Relaxed crystal structures

Cs3Ga13As10 (Pm-3), relaxed in r2SCAN+rVV10:
{"group": "Pm-3", "cell": {"a": 10.792}, "sites": [["Cs", "6g", 0.2538, 0.5, 0], ["Ga", "6f", 0.2543, 0, 0.5], ["Ga", "8i", 0.185, 0.185, 0.185], ["As", "8i", 0.3159, 0.3159, 0.3159], ["As", "12j", 0, 0.3046, 0.1167], ["Ga", "12k", 0.5, 0.3817, 0.1943]]}

Rb3Ga13As10 (Pm-3), relaxed in r2SCAN+rVV10:
{"group": "Pm-3", "cell": {"a": 10.74}, "sites": [["Rb", "6g", 0.2536, 0.5, 0], ["Ga", "6f", 0.2534, 0, 0.5], ["Ga", "8i", 0.1852, 0.1852, 0.1852], ["As", "8i", 0.3162, 0.3162, 0.3162], ["As", "12j", 0, 0.3057, 0.1166], ["Ga", "12k", 0.5, 0.3822, 0.1928]]}

K9Ga25As20 (P-43m), relaxed in r2SCAN+rVV10:
{"group": "P-43m", "cell": {"a": 10.744}, "sites": [["K", "1a", 0, 0, 0], ["Ga", "1b", 0.5, 0.5, 0.5], ["K", "4e", 0.1818, 0.1818, 0.1818], ["K", "4e", 0.6758, 0.6758, 0.6758], ["As", "4e", 0.36, 0.36, 0.36], ["As", "4e", 0.8394, 0.8394, 0.8394], ["As", "12h", 0.2485, 0.5, 0], ["Ga", "12i", 0.4185, 0.4185, 0.1367], ["Ga", "12i", 0.9168, 0.9168, 0.6402]]}

Ba3BiAs3 (P213), relaxed in r2SCAN+rVV10:
{"group": "P2_13", "cell": {"a": 9.863}, "sites": [["Bi", "4a", 0.2798, 0.2798, 0.2798], ["Ba", "4a", 0.0638, 0.0638, 0.0638], ["Ba", "4a", 0.5628, 0.5628, 0.5628], ["Ba", "4a", 0.8241, 0.8241, 0.8241], ["As", "12b", 0.3579, 0.011, 0.2524]]}

Cs3Ga13As10 (R-3), relaxed in r2SCAN+rVV10:
{"group": "R-3", "cell": {"a": 15.237, "c": 18.659}, "sites": [["Cs", "18f", 0.0004, 0.2484, 0.2514], ["As", "18f", -0.0004, 0.749, 0.2491], ["As", "6c", 0, 0, 0.1831], ["Ga", "6c", 0, 0, 0.3149], ["As", "18f", 0.1236, 0.2469, 0.0615], ["As", "18f", 0.8778, 0.7544, 0.4378], ["Ga", "18f", 0.86, 0.0246, 0.1411], ["Ga", "18f", 0.9361, 0.1811, 0.0643], ["Ga", "18f", 0.1378, 0.1613, 0.3556], ["Ga", "18f", 0.0664, 0.2454, 0.4353]]}

Fr3Ga13As10 (Pm-3), no spin, relaxed in r2SCAN+rVV10:
{"group": "Pm-3", "cell": {"a": 10.828}, "sites": [["Fr", "6g", 0.2538, 0.5, 0], ["Ga", "6f", 0.2547, 0, 0.5], ["Ga", "8i", 0.1849, 0.1849, 0.1849], ["As", "8i", 0.3158, 0.3158, 0.3158], ["As", "12j", 0, 0.3039, 0.1168], ["Ga", "12k", 0.5, 0.3815, 0.1951]]}

Cs3Ga13As10 (R-3), relaxed in PBEsol:
{"group": "R-3", "cell": {"a": 15.293, "c": 18.768}, "sites": [["Cs", "18f", 0.0027, 0.254, 0.2483], ["Ga", "18f", 0.0022, 0.7541, 0.2532], ["Ga", "6c", 0, 0, 0.1838], ["As", "6c", 0, 0, 0.3148], ["Ga", "18f", 0.1239, 0.2502, 0.0634], ["Ga", "18f", 0.8818, 0.7581, 0.4419], ["As", "18f", 0.8595, 0.0232, 0.1393], ["As", "18f", 0.9369, 0.1785, 0.0606], ["Ga", "18f", 0.1389, 0.1609, 0.3611], ["As", "18f", 0.059, 0.2426, 0.436]]}

Cs3Ga13As10 (R-3), no spin, relaxed in r2SCAN+rVV10:
{"group": "R-3", "cell": {"a": 15.295, "c": 18.775}, "sites": [["Cs", "18f", 0.0023, 0.2534, 0.2486], ["Ga", "18f", 0.0027, 0.7542, 0.2532], ["Ga", "6c", 0, 0, 0.1833], ["As", "6c", 0, 0, 0.3139], ["Ga", "18f", 0.1238, 0.2503, 0.0635], ["Ga", "18f", 0.8814, 0.758, 0.4415], ["As", "18f", 0.8598, 0.0233, 0.1389], ["As", "18f", 0.937, 0.1779, 0.0606], ["Ga", "18f", 0.139, 0.1601, 0.3611], ["As", "18f", 0.0592, 0.2426, 0.4365]]}

RbGa12As11 (Pm-3n), relaxed in r2SCAN+rVV10:
{"group": "Pm-3n", "cell": {"a": 10.656}, "sites": [["Rb", "2a", 0, 0, 0], ["As", "6c", 0.25, 0, 0.5], ["As", "16i", 0.185, 0.185, 0.185], ["Ga", "24k", 0, 0.315, 0.1158]]}

Cs8Ga27As19 (R3), relaxed in r2SCAN+rVV10:
{"group": "R3", "cell": {"a": 15.4, "c": 18.855}, "sites": [["Cs", "3a", 0, 0, 0], ["Cs", "3a", 0, 0, 0.5005], ["Cs", "9b", 0.0005, 0.251, 0.2528], ["Cs", "9b", 0.9999, 0.7551, 0.7514], ["As", "9b", 1.0004, 0.7494, 0.2519], ["As", "9b", 0.001, 0.2524, 0.7523], ["As", "3a", 0, 0, 0.1866], ["Ga", "3a", 0, 0, 0.8146], ["Ga", "3a", 0, 0, 0.3162], ["Ga", "3a", 0, 0, 0.6883], ["As", "9b", 0.1248, 0.2475, 0.0641], ["As", "9b", 0.8761, 0.7521, 0.94], ["As", "9b", 0.8771, 0.7522, 0.4394], ["As", "9b", 0.124, 0.248, 0.5638], ["Ga", "9b", 0.8589, 0.0256, 0.1452], ["Ga", "9b", 0.1376, 0.9776, 0.8569], ["Ga", "9b", 0.9358, 0.1825, 0.0663], ["Ga", "9b", 0.0677, 0.8202, 0.9354], ["Ga", "9b", 0.1384, 0.1628, 0.3564], ["Ga", "9b", 0.862, 0.8403, 0.6467], ["Ga", "9b", 0.0668, 0.2481, 0.4362], ["Ga", "9b", 0.9322, 0.7527, 0.5677]]}

Sr3BiAs3 (P213), relaxed in r2SCAN+rVV10:
{"group": "P2_13", "cell": {"a": 9.415}, "sites": [["Bi", "4a", 0.2867, 0.2867, 0.2867], ["Sr", "4a", 0.067, 0.067, 0.067], ["Sr", "4a", 0.5627, 0.5627, 0.5627], ["Sr", "4a", 0.826, 0.826, 0.826], ["As", "12b", 0.3615, 0.0049, 0.2533]]}
